Relaxed point defects in In2As6Sr9Te3 (C2/m)

Each is one defect in a periodic cell, named by the atoms that it adds and removes. Nearby atoms may have rearranged, and its site needn't be the most stable one. Unless it was free, the lattice is the bulk crystal's, which may come from another functional.

One Te vacancy (As36In12Sr54Te17, net moment 1 μB), relaxed in r2SCAN+rVV10:
119
Lattice="-3.3459 -9.8989 0.0083 -16.7297 -9.8989 0.0416 -3.2737 0 -29.2343" pbc="T T T"
As -18.536 -9.896 -27.784
As -11.844 -9.896 -27.801
As -18.15 -16.587 -27.594
As -14.803 -13.105 -27.602
As -8.112 -6.687 -27.62
As -4.765 -3.206 -27.627
Sr -21.261 -16.251 -27.506
Sr -17.915 -13.44 -27.513
Sr -11.224 -6.352 -27.53
Sr -7.876 -3.541 -27.54
Sr -15.475 -9.896 -27.321
Sr -8.782 -9.896 -27.337
Sr -18.811 -9.9 -24.679
Sr -12.128 -9.903 -24.697
Sr -17.932 -16.276 -24.483
Sr -14.58 -13.423 -24.49
Sr -7.882 -6.378 -24.511
Sr -4.538 -3.52 -24.515
As -21.48 -16.583 -24.369
As -18.137 -13.112 -24.376
As -11.453 -6.689 -24.395
As -8.101 -3.212 -24.403
As -15.204 -9.9 -24.208
As -8.507 -9.899 -24.225
In -20.007 -18.062 -22.756
In -16.659 -11.64 -22.761
In -9.966 -11.637 -22.784
In -9.974 -8.164 -22.788
As -18.094 -9.899 -21.276
As -11.402 -9.901 -21.291
As -18.462 -16.596 -21.177
Sr -18.698 -13.505 -21.173
Sr -12.007 -13.497 -21.197
As -15.104 -13.1 -21.19
As -8.402 -6.693 -21.243
Sr -12.017 -6.288 -21.199
Sr -5.297 -6.28 -21.209
As -5.069 -3.191 -21.209
Sr -14.489 -9.898 -21.006
Sr -7.791 -9.903 -21.03
Sr -8.428 -6.623 -18.158
Sr -18.46 -16.52 -18.002
Sr -15.111 -13.178 -18.008
Sr -18.227 -9.901 -17.99
Sr -11.545 -9.908 -18.006
Sr -5.066 -3.274 -18.031
Te -18.443 -13.198 -17.895
Te -11.747 -13.228 -17.894
Te -11.731 -6.605 -17.907
Te -5.09 -6.598 -17.905
Te -14.916 -9.899 -17.815
Te -8.231 -9.87 -17.818
Te -18.367 -16.499 -14.576
Sr -18.362 -13.199 -14.576
Te -14.995 -13.225 -14.585
Sr -11.679 -13.153 -14.592
Sr -8.327 -9.971 -14.6
Sr -15.024 -9.912 -14.584
Te -11.651 -9.88 -14.593
Te -5.008 -9.886 -14.608
Sr -11.759 -6.596 -14.6
Sr -4.899 -6.607 -14.601
Te -5.007 -3.336 -14.607
Te -15.121 -9.899 -11.354
Te -8.431 -9.871 -11.382
Te -18.294 -13.203 -11.256
Te -11.598 -13.225 -11.291
Te -11.567 -6.605 -11.296
Te -4.927 -6.6 -11.294
Sr -18.273 -16.522 -11.151
Sr -14.938 -13.178 -11.164
Sr -11.815 -9.906 -11.174
Sr -5.113 -9.905 -11.199
Sr -4.892 -3.274 -11.183
Sr -8.229 -6.622 -11.042
Sr -15.557 -9.902 -8.162
Sr -8.862 -9.901 -8.17
As -18.271 -16.599 -7.976
Sr -18.034 -13.508 -7.979
Sr -11.344 -13.494 -7.987
As -14.936 -13.097 -7.98
As -8.255 -6.691 -7.958
Sr -11.359 -6.283 -7.992
Sr -4.641 -6.286 -8.002
As -4.899 -3.195 -8.006
As -11.944 -9.906 -7.891
As -5.259 -9.895 -7.911
In -13.386 -11.639 -6.401
In -13.382 -8.166 -6.405
In -6.682 -8.161 -6.412
In -3.342 -1.74 -6.431
As -14.843 -9.899 -4.96
As -8.146 -9.9 -4.975
As -15.253 -16.587 -4.783
As -11.903 -13.109 -4.789
As -5.205 -6.684 -4.806
As -1.867 -3.214 -4.818
Sr -18.803 -16.278 -4.668
Sr -15.466 -13.422 -4.679
Sr -8.775 -6.376 -4.69
Sr -5.424 -3.52 -4.702
Sr -11.226 -9.901 -4.49
Sr -4.535 -9.903 -4.503
Sr -7.876 -9.895 -1.863
Sr -14.567 -9.895 -1.848
Sr -12.127 -13.439 -1.654
Sr -5.434 -6.35 -1.67
Sr -2.088 -3.54 -1.68
As -18.583 -16.585 -1.557
Sr -15.473 -16.251 -1.645
As -15.239 -13.104 -1.567
As -8.546 -6.686 -1.58
As -5.2 -3.204 -1.591
As -11.505 -9.897 -1.384
As -4.814 -9.896 -1.4
In -16.729 -11.646 0.042
In -10.038 -11.647 0.025
In -10.039 -8.146 0.025
In -3.346 -8.145 0.008
